Relaxed structures from a DFT study of these cases:
- WF6 adsorbed on a full inhibitor layer of acetylacetone (enol) (bound by Hacac → C5H7O2* + ½ H2; 3.4 per nm²) on bare TiN(100)
- the reaction WF6 → WF5* + F* at a full inhibitor layer of acetylacetone (enol) (bound by Hacac → C5H7O2* + ½ H2; 3.4 per nm²) on bare TiN(100)
- WF6 adsorbed on a full inhibitor layer of acetylacetone (enol) (bound by Hacac → C5H7O2* + ½ H2; 3.4 per nm²), less one molecule per cell, on bare TiN(100)
- the reaction WF6 → WF5* + F* at a full inhibitor layer of acetylacetone (enol) (bound by Hacac → C5H7O2* + ½ H2; 3.4 per nm²), less one molecule per cell, on bare TiN(100)
- the reaction WF6 → WF6* (between the inhibitors) at a full inhibitor layer of acetylacetone (enol) (bound by Hacac → C5H7O2* + ½ H2; 3.4 per nm²), less one molecule per cell, on bare TiN(100)
- the reaction [C5H7O2]* + WF6 → F* + [C5H7O2]WF5* at a full inhibitor layer of acetylacetone (enol) (bound by Hacac → C5H7O2* + ½ H2; 3.4 per nm²), less one molecule per cell, on bare TiN(100)

They can include metastable forms and reference structures, such as a clean host or a free molecule. Learned potentials proposed many of the starting structures, and made any amorphous part.

A slab (C30F6H42N80O12Ti80W), relaxed in r2SCAN+rVV10 with the first 80 atoms held:
251
Lattice="13.3585 0 0 0 13.3585 0 0 0 27.5" pbc="T T F"
N 0 0 6
N 6.679 0 6
Ti 4.676 0.668 6
Ti 11.355 0.668 6
N 2.672 1.336 6
N 9.351 1.336 6
Ti 0.668 2.004 6
Ti 7.347 2.004 6
N 5.343 2.672 6
N 12.023 2.672 6
Ti 3.34 3.34 6
Ti 10.019 3.34 6
N 1.336 4.008 6
N 8.015 4.008 6
Ti 6.011 4.676 6
Ti 12.691 4.676 6
N 4.008 5.343 6
N 10.687 5.343 6
Ti 2.004 6.011 6
Ti 8.683 6.011 6
N 0 6.679 6
N 6.679 6.679 6
Ti 4.676 7.347 6
Ti 11.355 7.347 6
N 2.672 8.015 6
N 9.351 8.015 6
Ti 0.668 8.683 6
Ti 7.347 8.683 6
N 5.343 9.351 6
N 12.023 9.351 6
Ti 3.34 10.019 6
Ti 10.019 10.019 6
N 1.336 10.687 6
N 8.015 10.687 6
Ti 6.011 11.355 6
Ti 12.691 11.355 6
N 4.008 12.023 6
N 10.687 12.023 6
Ti 2.004 12.691 6
Ti 8.683 12.691 6
Ti 0 0 8.112
Ti 6.679 0 8.112
N 4.676 0.668 8.112
N 11.355 0.668 8.112
Ti 2.672 1.336 8.112
Ti 9.351 1.336 8.112
N 0.668 2.004 8.112
N 7.347 2.004 8.112
Ti 5.343 2.672 8.112
Ti 12.023 2.672 8.112
N 3.34 3.34 8.112
N 10.019 3.34 8.112
Ti 1.336 4.008 8.112
Ti 8.015 4.008 8.112
N 6.011 4.676 8.112
N 12.691 4.676 8.112
Ti 4.008 5.343 8.112
Ti 10.687 5.343 8.112
N 2.004 6.011 8.112
N 8.683 6.011 8.112
Ti 0 6.679 8.112
Ti 6.679 6.679 8.112
N 4.676 7.347 8.112
N 11.355 7.347 8.112
Ti 2.672 8.015 8.112
Ti 9.351 8.015 8.112
N 0.668 8.683 8.112
N 7.347 8.683 8.112
Ti 5.343 9.351 8.112
Ti 12.023 9.351 8.112
N 3.34 10.019 8.112
N 10.019 10.019 8.112
Ti 1.336 10.687 8.112
Ti 8.015 10.687 8.112
N 6.011 11.355 8.112
N 12.691 11.355 8.112
Ti 4.008 12.023 8.112
Ti 10.687 12.023 8.112
N 2.004 12.691 8.112
N 8.683 12.691 8.112
N 6.678 0.003 10.238
Ti 11.346 0.65 10.227
Ti 4.639 0.653 10.219
Ti 0.691 1.975 10.231
Ti 7.376 2.006 10.223
N 5.34 2.672 10.235
N 12.023 2.672 10.24
Ti 3.303 3.338 10.229
Ti 9.985 3.332 10.231
Ti 6.048 4.686 10.213
Ti 12.731 4.686 10.217
N 4.009 5.34 10.238
N 10.689 5.338 10.239
Ti 1.98 6.026 10.217
Ti 8.661 6.022 10.221
Ti 11.351 7.347 10.227
Ti 4.672 7.352 10.226
Ti 0.694 8.669 10.223
Ti 7.375 8.669 10.221
N 5.344 9.352 10.238
N 12.024 9.358 10.244
Ti 3.312 10.042 10.224
Ti 9.992 10.037 10.224
Ti 6.023 11.348 10.228
Ti 12.708 11.375 10.233
Ti 2 12.691 10.239
Ti 8.704 12.688 10.225
N -0.001 0.001 10.267
N 2.673 1.333 10.271
N 9.358 1.333 10.272
N 1.334 4.003 10.263
N 8.015 4.011 10.257
N 6.672 6.686 10.257
N 13.351 6.686 10.258
N 2.68 8.018 10.258
N 9.359 8.016 10.259
N 1.33 10.686 10.272
N 8.011 10.688 10.264
N 4.009 12.019 10.264
N 10.695 12.017 10.261
Ti 5.339 2.674 12.204
Ti 12.019 2.671 12.212
Ti 4.01 5.349 12.215
Ti 10.685 5.35 12.217
Ti 5.345 9.349 12.218
Ti 12.02 9.344 12.217
Ti 6.68 13.35 12.213
N 4.704 0.676 12.316
N 11.367 0.681 12.295
N 0.658 2.006 12.321
N 7.334 1.998 12.334
N 5.983 4.673 12.304
N 12.662 4.675 12.305
N 2.017 6.007 12.288
N 8.697 6.009 12.295
N 4.677 7.345 12.318
N 11.353 7.346 12.322
N 0.658 8.684 12.289
N 7.337 8.687 12.29
N 3.358 10.011 12.297
N 10.033 10.013 12.296
N 12.691 11.336 12.312
N 6.014 11.354 12.327
N 1.999 12.686 12.29
N 8.664 12.694 12.298
Ti 2.679 1.339 12.433
Ti 9.341 1.345 12.446
N 3.355 3.356 12.358
N 10.034 3.354 12.36
Ti 1.344 4.018 12.407
Ti 8.018 4.009 12.393
Ti 0.002 6.683 12.411
Ti 6.684 6.678 12.402
Ti 2.684 8.009 12.417
Ti 9.356 8.017 12.422
Ti 8.014 10.679 12.437
Ti 4.014 12.021 12.419
Ti 10.674 12.026 12.411
Ti 1.344 10.668 12.458
Ti 0.001 13.344 12.498
O 2.667 7.975 14.343
O 10.661 12.069 14.343
F 13.342 13.295 14.308
O 2.828 1.259 14.389
O 9.444 1.275 14.401
O 1.075 4.214 14.357
O 7.75 4.185 14.359
O 6.605 6.779 14.387
O 13.286 6.803 14.384
O 9.319 8.027 14.354
O 1.404 10.573 14.405
O 8.042 10.628 14.386
O 4.032 12.025 14.356
H 12.293 2.269 14.827
H 5.625 2.222 14.89
H 0.594 1.903 15.234
H 7.317 1.88 15.242
C 0.131 3.996 15.192
C 6.82 3.964 15.199
C 3.368 1.298 15.541
C 10.025 1.326 15.544
C 6.485 2.533 15.499
C 13.135 2.579 15.466
C 6.148 6.345 15.491
C 12.831 6.374 15.495
C 10.984 12.379 15.53
H 3.441 3.42 15.642
H 9.967 3.452 15.649
C 2.395 8.018 15.585
C 9.052 8.09 15.595
C 8.21 10.462 15.636
C 4.293 12.328 15.563
C 1.571 10.397 15.655
C 6.113 4.986 15.845
H 12.326 10.762 15.772
C 12.8 5.021 15.854
H 3.387 6.157 15.93
H 5.615 10.685 15.865
H 10.049 6.235 15.965
H 4.956 8.053 15.962
H 11.644 8.089 15.959
H 7.291 12.358 16.03
C 4.061 0.227 16.126
C 10.747 0.276 16.106
H 0.813 12.362 16.068
C 1.961 9.175 16.235
C 8.61 9.256 16.234
C 3.221 2.578 16.304
C 9.861 2.598 16.322
H 1.674 6.131 16.267
H 8.338 6.217 16.315
C 2.574 6.744 16.356
C 9.239 6.83 16.387
C 4.823 11.208 16.405
C 11.56 11.277 16.355
H 6.175 2.39 16.534
H 12.78 2.432 16.49
C 5.673 7.39 16.452
C 12.356 7.422 16.451
C 7.956 11.648 16.522
H 2.191 2.696 16.64
H 4.02 10.48 16.555
H 10.768 10.548 16.551
C 1.332 11.555 16.577
H 8.849 2.649 16.732
H 5.529 4.715 16.717
H 12.246 4.743 16.743
H 6.532 8.011 16.719
H 13.218 8.04 16.719
H 8.896 12.169 16.718
H 2.282 11.946 16.944
H 11.145 0.431 17.102
H 10.563 2.667 17.15
H 4.369 0.364 17.154
H 3.852 2.606 17.19
H 1.92 9.135 17.317
H 8.577 9.229 17.316
H 11.965 11.636 17.297
H 2.751 6.925 17.416
H 5.238 6.967 17.355
H 9.429 7.028 17.442
H 11.923 7 17.354
H 5.183 11.544 17.374
H 0.779 11.245 17.463
H 7.544 11.35 17.485
F 1.641 0.871 18.447
F 1.02 3.183 18.595
F 12.821 13.232 18.811
F 11.999 2.89 18.898
W 0.059 1.647 19.094
F 12.568 1.372 20.728

A slab (C30H42N80O12Ti80), relaxed in r2SCAN+rVV10 with the first 80 atoms held:
244
Lattice="13.3585 0 0 0 13.3585 0 0 0 25" pbc="T T F"
N 0 0 6
N 6.679 0 6
Ti 4.676 0.668 6
Ti 11.355 0.668 6
N 2.672 1.336 6
N 9.351 1.336 6
Ti 0.668 2.004 6
Ti 7.347 2.004 6
N 5.343 2.672 6
N 12.023 2.672 6
Ti 3.34 3.34 6
Ti 10.019 3.34 6
N 1.336 4.008 6
N 8.015 4.008 6
Ti 6.011 4.676 6
Ti 12.691 4.676 6
N 4.008 5.343 6
N 10.687 5.343 6
Ti 2.004 6.011 6
Ti 8.683 6.011 6
N 0 6.679 6
N 6.679 6.679 6
Ti 4.676 7.347 6
Ti 11.355 7.347 6
N 2.672 8.015 6
N 9.351 8.015 6
Ti 0.668 8.683 6
Ti 7.347 8.683 6
N 5.343 9.351 6
N 12.023 9.351 6
Ti 3.34 10.019 6
Ti 10.019 10.019 6
N 1.336 10.687 6
N 8.015 10.687 6
Ti 6.011 11.355 6
Ti 12.691 11.355 6
N 4.008 12.023 6
N 10.687 12.023 6
Ti 2.004 12.691 6
Ti 8.683 12.691 6
Ti 0 0 8.112
Ti 6.679 0 8.112
N 4.676 0.668 8.112
N 11.355 0.668 8.112
Ti 2.672 1.336 8.112
Ti 9.351 1.336 8.112
N 0.668 2.004 8.112
N 7.347 2.004 8.112
Ti 5.343 2.672 8.112
Ti 12.023 2.672 8.112
N 3.34 3.34 8.112
N 10.019 3.34 8.112
Ti 1.336 4.008 8.112
Ti 8.015 4.008 8.112
N 6.011 4.676 8.112
N 12.691 4.676 8.112
Ti 4.008 5.343 8.112
Ti 10.687 5.343 8.112
N 2.004 6.011 8.112
N 8.683 6.011 8.112
Ti 0 6.679 8.112
Ti 6.679 6.679 8.112
N 4.676 7.347 8.112
N 11.355 7.347 8.112
Ti 2.672 8.015 8.112
Ti 9.351 8.015 8.112
N 0.668 8.683 8.112
N 7.347 8.683 8.112
Ti 5.343 9.351 8.112
Ti 12.023 9.351 8.112
N 3.34 10.019 8.112
N 10.019 10.019 8.112
Ti 1.336 10.687 8.112
Ti 8.015 10.687 8.112
N 6.011 11.355 8.112
N 12.691 11.355 8.112
Ti 4.008 12.023 8.112
Ti 10.687 12.023 8.112
N 2.004 12.691 8.112
N 8.683 12.691 8.112
N -0.001 0.002 10.241
N 6.678 0.002 10.241
Ti 4.639 0.659 10.22
Ti 11.318 0.658 10.22
Ti 0.701 2.004 10.228
Ti 7.381 2.005 10.229
N 5.343 2.672 10.235
N 12.022 2.671 10.236
Ti 3.309 3.336 10.232
Ti 9.988 3.336 10.232
Ti 6.046 4.686 10.215
Ti 12.724 4.686 10.215
N 4.009 5.341 10.241
N 10.688 5.341 10.242
Ti 1.983 6.021 10.226
Ti 8.663 6.021 10.228
Ti 4.671 7.352 10.233
Ti 11.349 7.352 10.233
Ti 0.697 8.669 10.224
Ti 7.376 8.668 10.223
N 5.344 9.351 10.241
N 12.023 9.35 10.242
Ti 3.314 10.036 10.224
Ti 9.993 10.035 10.225
Ti 6.017 11.349 10.23
Ti 12.696 11.349 10.232
Ti 2.027 12.684 10.226
Ti 8.706 12.684 10.227
N 2.672 1.333 10.268
N 9.352 1.333 10.269
N 1.335 4.011 10.259
N 8.015 4.011 10.261
N 6.672 6.685 10.256
N 13.351 6.686 10.256
N 2.679 8.016 10.264
N 9.358 8.015 10.264
N 1.331 10.687 10.261
N 8.01 10.687 10.262
N 4.015 12.018 10.259
N 10.694 12.017 10.259
Ti 5.337 2.674 12.206
Ti 12.016 2.672 12.206
Ti 4.004 5.352 12.222
Ti 10.687 5.351 12.223
Ti 5.345 9.349 12.22
Ti 12.025 9.348 12.221
Ti 0 13.351 12.216
Ti 6.679 13.352 12.215
N 4.7 0.675 12.324
N 11.379 0.674 12.324
N 0.652 1.997 12.341
N 7.332 1.997 12.341
N 5.985 4.671 12.303
N 12.666 4.67 12.302
N 2.02 6.008 12.307
N 8.698 6.007 12.307
N 4.671 7.346 12.332
N 11.351 7.345 12.331
N 0.657 8.689 12.296
N 7.335 8.688 12.294
N 3.354 10.011 12.297
N 10.032 10.009 12.299
N 6.014 11.354 12.322
N 12.694 11.354 12.323
N 1.991 12.696 12.303
N 8.669 12.696 12.304
Ti 2.675 1.329 12.427
Ti 9.354 1.329 12.43
N 3.356 3.352 12.362
N 10.037 3.352 12.363
Ti 1.341 3.999 12.387
Ti 8.023 4 12.392
Ti 0.012 6.673 12.386
Ti 6.69 6.671 12.39
Ti 2.68 8.023 12.428
Ti 9.355 8.021 12.43
Ti 1.338 10.684 12.422
Ti 8.015 10.684 12.422
Ti 4.007 12.026 12.408
Ti 10.685 12.024 12.407
O 2.807 1.244 14.418
O 9.487 1.241 14.42
O 1.061 4.157 14.379
O 7.742 4.161 14.379
O 6.598 6.75 14.381
O 13.275 6.754 14.38
O 2.6 8.061 14.39
O 9.267 8.05 14.39
O 1.341 10.68 14.373
O 8.007 10.669 14.369
O 4.044 11.996 14.363
O 10.723 11.991 14.365
H 5.583 2.173 14.867
H 12.262 2.164 14.866
H 0.602 1.844 15.208
H 7.282 1.845 15.2
C 0.089 3.927 15.168
C 6.778 3.929 15.174
C 6.069 6.302 15.443
C 12.73 6.3 15.432
C 6.448 2.491 15.467
C 13.123 2.489 15.467
C 3.335 1.249 15.576
C 10.011 1.243 15.58
C 2.146 8.08 15.578
C 8.889 8.103 15.601
C 1.366 10.473 15.624
C 8.049 10.478 15.623
C 4.226 12.26 15.588
C 10.913 12.257 15.587
H 3.393 3.376 15.735
H 10.042 3.37 15.746
H 2.157 5.952 15.658
C 6.022 4.941 15.785
C 12.681 4.937 15.767
H 4.721 7.896 15.848
H 11.373 7.89 15.803
H 9.659 6.126 15.905
H 5.413 10.52 15.95
H 12.105 10.518 15.943
H 0.315 12.291 16.042
H 6.975 12.287 16.022
C 3.999 0.163 16.162
C 10.683 0.159 16.163
C 1.654 9.232 16.212
C 8.382 9.256 16.224
C 12.143 7.333 16.341
C 3.173 2.517 16.373
C 9.839 2.506 16.383
C 2.211 6.79 16.353
C 9.037 6.851 16.428
C 5.512 7.345 16.362
H 6.149 2.342 16.505
H 12.821 2.344 16.505
C 4.638 11.103 16.451
C 11.337 11.105 16.451
C 1.079 11.66 16.499
C 7.746 11.67 16.487
H 5.387 4.659 16.616
H 12.042 4.652 16.594
H 8.065 6.385 16.598
H 6.305 8.068 16.566
H 12.927 8.056 16.579
H 3.778 10.438 16.573
H 10.477 10.441 16.586
H 1.982 12.271 16.581
H 8.641 12.293 16.565
H 2.135 2.628 16.692
H 8.801 2.601 16.71
H 3.147 6.721 16.906
H 1.401 6.716 17.078
H 4.297 0.282 17.197
H 10.983 0.28 17.197
H 3.81 2.532 17.257
H 10.481 2.525 17.263
H 5.145 6.935 17.301
H 11.733 6.914 17.256
H 1.487 9.155 17.281
H 8.261 9.201 17.3
H 9.463 7.073 17.407
H 4.983 11.416 17.435
H 11.694 11.423 17.429
H 0.773 11.368 17.503
H 7.439 11.383 17.492

A slab (C25F6H35N80O10Ti80W), relaxed in r2SCAN+rVV10 with the first 80 atoms held:
237
Lattice="13.3585 0 0 0 13.3585 0 0 0 27.5" pbc="T T F"
N 0 0 6
N 6.679 0 6
Ti 4.676 0.668 6
Ti 11.355 0.668 6
N 2.672 1.336 6
N 9.351 1.336 6
Ti 0.668 2.004 6
Ti 7.347 2.004 6
N 5.343 2.672 6
N 12.023 2.672 6
Ti 3.34 3.34 6
Ti 10.019 3.34 6
N 1.336 4.008 6
N 8.015 4.008 6
Ti 6.011 4.676 6
Ti 12.691 4.676 6
N 4.008 5.343 6
N 10.687 5.343 6
Ti 2.004 6.011 6
Ti 8.683 6.011 6
N 0 6.679 6
N 6.679 6.679 6
Ti 4.676 7.347 6
Ti 11.355 7.347 6
N 2.672 8.015 6
N 9.351 8.015 6
Ti 0.668 8.683 6
Ti 7.347 8.683 6
N 5.343 9.351 6
N 12.023 9.351 6
Ti 3.34 10.019 6
Ti 10.019 10.019 6
N 1.336 10.687 6
N 8.015 10.687 6
Ti 6.011 11.355 6
Ti 12.691 11.355 6
N 4.008 12.023 6
N 10.687 12.023 6
Ti 2.004 12.691 6
Ti 8.683 12.691 6
Ti 0 0 8.112
Ti 6.679 0 8.112
N 4.676 0.668 8.112
N 11.355 0.668 8.112
Ti 2.672 1.336 8.112
Ti 9.351 1.336 8.112
N 0.668 2.004 8.112
N 7.347 2.004 8.112
Ti 5.343 2.672 8.112
Ti 12.023 2.672 8.112
N 3.34 3.34 8.112
N 10.019 3.34 8.112
Ti 1.336 4.008 8.112
Ti 8.015 4.008 8.112
N 6.011 4.676 8.112
N 12.691 4.676 8.112
Ti 4.008 5.343 8.112
Ti 10.687 5.343 8.112
N 2.004 6.011 8.112
N 8.683 6.011 8.112
Ti 0 6.679 8.112
Ti 6.679 6.679 8.112
N 4.676 7.347 8.112
N 11.355 7.347 8.112
Ti 2.672 8.015 8.112
Ti 9.351 8.015 8.112
N 0.668 8.683 8.112
N 7.347 8.683 8.112
Ti 5.343 9.351 8.112
Ti 12.023 9.351 8.112
N 3.34 10.019 8.112
N 10.019 10.019 8.112
Ti 1.336 10.687 8.112
Ti 8.015 10.687 8.112
N 6.011 11.355 8.112
N 12.691 11.355 8.112
Ti 4.008 12.023 8.112
Ti 10.687 12.023 8.112
N 2.004 12.691 8.112
N 8.683 12.691 8.112
N 0.001 0.001 10.244
N 6.677 0.005 10.245
Ti 4.641 0.662 10.221
Ti 11.32 0.651 10.223
Ti 0.699 2.002 10.23
Ti 7.376 2.008 10.229
N 5.343 2.675 10.243
N 12.023 2.668 10.239
Ti 3.311 3.337 10.233
Ti 9.99 3.331 10.229
Ti 6.043 4.694 10.224
Ti 12.723 4.682 10.216
N 4.007 5.342 10.246
N 10.688 5.338 10.24
Ti 1.981 6.024 10.228
Ti 8.656 6 10.213
Ti 11.377 7.341 10.223
Ti 4.672 7.35 10.233
N 9.359 8.014 10.236
Ti 0.692 8.674 10.227
Ti 7.342 8.656 10.208
N 5.339 9.352 10.24
N 12.029 9.35 10.238
Ti 3.319 10.029 10.228
Ti 10.025 10.047 10.208
N 8.008 10.689 10.238
Ti 5.99 11.361 10.224
Ti 12.696 11.351 10.233
Ti 2.03 12.68 10.23
Ti 8.711 12.705 10.219
N 2.672 1.334 10.271
N 9.352 1.338 10.27
N 1.336 4.01 10.263
N 8.013 4.005 10.261
N 6.671 6.681 10.261
N 13.357 6.684 10.263
N 2.678 8.015 10.267
N 1.332 10.687 10.267
N 4.01 12.019 10.264
N 10.695 12.021 10.261
Ti 5.34 2.675 12.214
Ti 12.015 2.67 12.209
Ti 10.685 5.35 12.218
Ti 4.008 5.358 12.226
Ti 9.349 8.018 12.211
Ti 5.352 9.346 12.226
Ti 12.018 9.353 12.223
Ti 8.019 10.684 12.213
Ti 13.356 13.346 12.221
Ti 6.68 13.352 12.223
N 4.7 0.677 12.321
N 11.378 0.671 12.328
N 0.652 1.996 12.339
N 7.33 1.994 12.34
N 5.986 4.674 12.323
N 12.663 4.671 12.304
N 2.017 6.008 12.312
N 8.706 6.023 12.315
N 4.68 7.346 12.341
N 0.654 8.683 12.299
N 7.359 8.702 12.335
N 3.355 10.013 12.298
N 10.011 9.997 12.334
N 12.687 11.354 12.335
N 1.987 12.693 12.308
N 8.661 12.68 12.318
Ti 2.671 1.332 12.438
Ti 9.353 1.33 12.44
N 3.353 3.353 12.359
N 10.037 3.353 12.352
Ti 1.341 4.003 12.392
Ti 8.022 4.003 12.401
Ti 0.008 6.679 12.402
Ti 6.698 6.678 12.418
N 11.331 7.352 12.351
Ti 2.677 8.022 12.434
Ti 1.339 10.68 12.435
N 6.036 11.346 12.352
Ti 4.005 12.021 12.42
Ti 10.677 12.021 12.424
O 2.787 1.274 14.411
O 9.489 1.275 14.402
O 1.064 4.127 14.389
O 7.796 4.132 14.366
O 13.265 6.713 14.399
O 6.763 6.772 14.409
O 2.629 8.065 14.378
O 1.336 10.621 14.374
O 4.019 12.035 14.358
O 10.6 11.974 14.376
H 12.255 2.118 14.911
H 5.605 2.321 15.012
H 0.615 1.798 15.186
C 0.095 3.879 15.171
H 7.275 1.851 15.315
C 6.921 3.971 15.275
C 12.615 6.223 15.376
C 13.143 2.438 15.476
H 11.071 7.681 15.454
C 9.933 1.234 15.596
C 3.308 1.277 15.576
C 6.504 2.566 15.595
C 6.389 6.384 15.562
C 2.275 8.086 15.599
C 1.313 10.405 15.626
C 10.623 12.19 15.629
C 4.238 12.308 15.578
H 3.351 3.407 15.732
H 9.978 3.362 15.738
C 12.645 4.873 15.748
C 6.339 5.043 15.966
H 5.216 8.106 16.014
H 0.007 12.051 16.014
H 1.762 6.094 16.12
H 3.486 6.394 16.082
C 11.763 7.189 16.145
H 11.607 10.342 16.056
H 5.845 11 16.05
C 10.442 0.087 16.215
C 3.962 0.191 16.165
C 1.692 9.196 16.228
H 4.235 10.3 16.241
C 3.161 2.544 16.374
C 9.832 2.503 16.394
C 2.53 6.829 16.379
C 4.828 11.204 16.399
H 12.882 2.291 16.525
H 11.966 4.563 16.531
C 5.965 7.476 16.5
H 9.904 10.409 16.513
C 10.838 10.982 16.494
C 0.865 11.559 16.477
H 1.672 12.297 16.517
H 6.226 2.44 16.642
H 12.409 7.972 16.553
H 2.133 2.642 16.731
H 6.829 8.114 16.708
H 8.835 2.583 16.831
H 5.813 4.818 16.885
H 11.203 6.718 16.951
F 7.399 12.916 17.055
H 4.284 0.317 17.189
H 10.541 2.515 17.221
H 3.823 2.556 17.238
H 10.618 0.155 17.28
H 1.55 9.125 17.299
H 5.576 7.097 17.443
H 2.515 6.994 17.456
H 11.088 11.241 17.519
H 0.618 11.26 17.495
H 4.867 11.439 17.459
F 8.093 1.377 18.816
F 5.694 0.26 18.944
F 9.222 12.33 18.916
W 7.461 12.973 18.933
F 6.83 11.212 18.98
F 7.499 13.048 20.787

A slab (C25F6H35N80O10Ti80W), relaxed in r2SCAN+rVV10 with the first 80 atoms held:
237
Lattice="13.3585 0 0 0 13.3585 0 0 0 27.5" pbc="T T F"
N 0 0 6
N 6.679 0 6
Ti 4.676 0.668 6
Ti 11.355 0.668 6
N 2.672 1.336 6
N 9.351 1.336 6
Ti 0.668 2.004 6
Ti 7.347 2.004 6
N 5.343 2.672 6
N 12.023 2.672 6
Ti 3.34 3.34 6
Ti 10.019 3.34 6
N 1.336 4.008 6
N 8.015 4.008 6
Ti 6.011 4.676 6
Ti 12.691 4.676 6
N 4.008 5.343 6
N 10.687 5.343 6
Ti 2.004 6.011 6
Ti 8.683 6.011 6
N 0 6.679 6
N 6.679 6.679 6
Ti 4.676 7.347 6
Ti 11.355 7.347 6
N 2.672 8.015 6
N 9.351 8.015 6
Ti 0.668 8.683 6
Ti 7.347 8.683 6
N 5.343 9.351 6
N 12.023 9.351 6
Ti 3.34 10.019 6
Ti 10.019 10.019 6
N 1.336 10.687 6
N 8.015 10.687 6
Ti 6.011 11.355 6
Ti 12.691 11.355 6
N 4.008 12.023 6
N 10.687 12.023 6
Ti 2.004 12.691 6
Ti 8.683 12.691 6
Ti 0 0 8.112
Ti 6.679 0 8.112
N 4.676 0.668 8.112
N 11.355 0.668 8.112
Ti 2.672 1.336 8.112
Ti 9.351 1.336 8.112
N 0.668 2.004 8.112
N 7.347 2.004 8.112
Ti 5.343 2.672 8.112
Ti 12.023 2.672 8.112
N 3.34 3.34 8.112
N 10.019 3.34 8.112
Ti 1.336 4.008 8.112
Ti 8.015 4.008 8.112
N 6.011 4.676 8.112
N 12.691 4.676 8.112
Ti 4.008 5.343 8.112
Ti 10.687 5.343 8.112
N 2.004 6.011 8.112
N 8.683 6.011 8.112
Ti 0 6.679 8.112
Ti 6.679 6.679 8.112
N 4.676 7.347 8.112
N 11.355 7.347 8.112
Ti 2.672 8.015 8.112
Ti 9.351 8.015 8.112
N 0.668 8.683 8.112
N 7.347 8.683 8.112
Ti 5.343 9.351 8.112
Ti 12.023 9.351 8.112
N 3.34 10.019 8.112
N 10.019 10.019 8.112
Ti 1.336 10.687 8.112
Ti 8.015 10.687 8.112
N 6.011 11.355 8.112
N 12.691 11.355 8.112
Ti 4.008 12.023 8.112
Ti 10.687 12.023 8.112
N 2.004 12.691 8.112
N 8.683 12.691 8.112
N 0.001 0.001 10.243
N 6.678 0.005 10.242
Ti 4.64 0.664 10.221
Ti 11.321 0.651 10.223
Ti 0.701 2.003 10.23
Ti 7.375 2.009 10.229
N 5.342 2.675 10.241
N 12.023 2.668 10.237
Ti 3.311 3.336 10.236
Ti 9.99 3.331 10.228
Ti 6.041 4.693 10.223
Ti 12.723 4.682 10.215
N 4.006 5.341 10.249
N 10.688 5.338 10.239
Ti 1.981 6.023 10.233
Ti 8.656 6 10.214
Ti 4.671 7.35 10.234
Ti 11.377 7.342 10.222
N 9.359 8.015 10.235
Ti 0.692 8.674 10.228
Ti 7.342 8.657 10.207
N 12.03 9.35 10.238
N 5.339 9.352 10.239
Ti 3.32 10.028 10.227
Ti 10.027 10.047 10.208
N 8.01 10.688 10.236
Ti 5.99 11.361 10.222
Ti 12.696 11.351 10.232
Ti 2.031 12.682 10.229
Ti 8.712 12.705 10.218
N 2.672 1.334 10.273
N 9.351 1.338 10.268
N 1.337 4.01 10.265
N 8.013 4.006 10.259
N -0.001 6.684 10.263
N 6.671 6.681 10.259
N 2.677 8.014 10.27
N 1.332 10.687 10.266
N 4.01 12.019 10.262
N 10.695 12.021 10.262
Ti 5.34 2.674 12.218
Ti 12.012 2.669 12.208
Ti 10.683 5.349 12.218
Ti 4.008 5.357 12.232
Ti 9.349 8.017 12.21
Ti 5.353 9.346 12.225
Ti 12.019 9.353 12.223
Ti 8.02 10.684 12.211
Ti 13.356 13.348 12.22
Ti 6.68 13.352 12.22
N 4.7 0.677 12.32
N 11.378 0.671 12.328
N 0.652 1.994 12.335
N 7.33 1.994 12.333
N 5.987 4.676 12.315
N 12.662 4.67 12.297
N 2.015 6.007 12.323
N 8.707 6.024 12.318
N 4.68 7.346 12.343
N 11.331 7.352 12.346
N 0.654 8.683 12.302
N 7.36 8.703 12.33
N 3.357 10.013 12.297
N 10.012 9.996 12.337
N 6.037 11.345 12.348
N 12.688 11.353 12.333
N 1.989 12.694 12.305
N 8.66 12.678 12.318
Ti 9.353 1.329 12.437
N 3.352 3.353 12.365
N 10.035 3.354 12.353
Ti 1.337 3.999 12.394
Ti 8.022 4.003 12.395
Ti 0.007 6.678 12.4
Ti 6.701 6.68 12.409
Ti 2.678 8.024 12.44
Ti 1.342 10.684 12.431
Ti 4.009 12.02 12.42
Ti 10.681 12.021 12.43
Ti 2.674 1.33 12.45
O 4.02 12.045 14.349
O 2.771 1.267 14.421
O 9.462 1.276 14.396
O 1.01 4.102 14.397
O 7.754 4.14 14.363
O 13.232 6.706 14.398
O 6.769 6.805 14.409
O 2.62 8.083 14.389
O 1.337 10.642 14.373
O 10.599 11.984 14.38
H 12.124 2.118 14.828
H 5.397 2.39 14.803
H 0.478 1.76 15.126
H 7.053 1.838 15.122
C 0.003 3.855 15.129
C 6.788 3.971 15.175
C 12.536 6.204 15.338
C 13.013 2.414 15.406
C 6.302 2.57 15.408
H 10.984 7.657 15.376
C 6.315 6.385 15.521
C 3.208 1.221 15.621
C 9.769 1.185 15.628
C 2.16 8.061 15.576
C 1.215 10.386 15.611
C 10.453 12.139 15.635
C 4.175 12.269 15.588
C 12.537 4.848 15.685
H 1.907 5.968 15.734
H 9.811 3.304 15.821
H 3.193 3.345 15.851
C 6.176 5.032 15.857
H 5.148 8.098 16.019
H 13.205 11.987 15.957
C 11.657 7.163 16.085
H 11.448 10.31 16.135
H 5.816 11.005 16.051
C 3.831 0.117 16.21
C 1.543 9.156 16.199
H 4.231 10.232 16.153
C 10.179 0 16.254
C 2.35 6.775 16.323
H 9.695 10.275 16.296
H 12.732 2.263 16.45
H 5.992 2.412 16.441
C 9.622 2.433 16.45
H 11.821 4.531 16.432
H 3.416 6.552 16.41
C 4.781 11.149 16.379
C 3.006 2.456 16.458
C 5.898 7.455 16.487
H 12.289 7.945 16.515
C 10.584 10.893 16.464
C 0.695 11.513 16.457
H 1.479 12.272 16.545
H 5.583 4.786 16.729
H 6.766 8.085 16.699
H 1.966 2.516 16.79
H 8.597 2.513 16.822
H 11.075 6.686 16.871
F 7.059 13.345 17.193
H 10.227 0.026 17.335
H 4.085 0.204 17.258
H 10.275 2.421 17.321
H 3.645 2.452 17.34
H 1.907 6.795 17.318
H 1.312 9.047 17.251
H 5.514 7.057 17.424
H 4.775 11.337 17.449
H 10.654 11.105 17.53
H 0.406 11.192 17.456
F 6.271 1.916 18.757
F 8.749 0.987 19.008
W 7.037 0.224 19.057
F 5.314 12.839 19.135
F 7.798 11.885 19.234
F 6.992 0.471 20.894
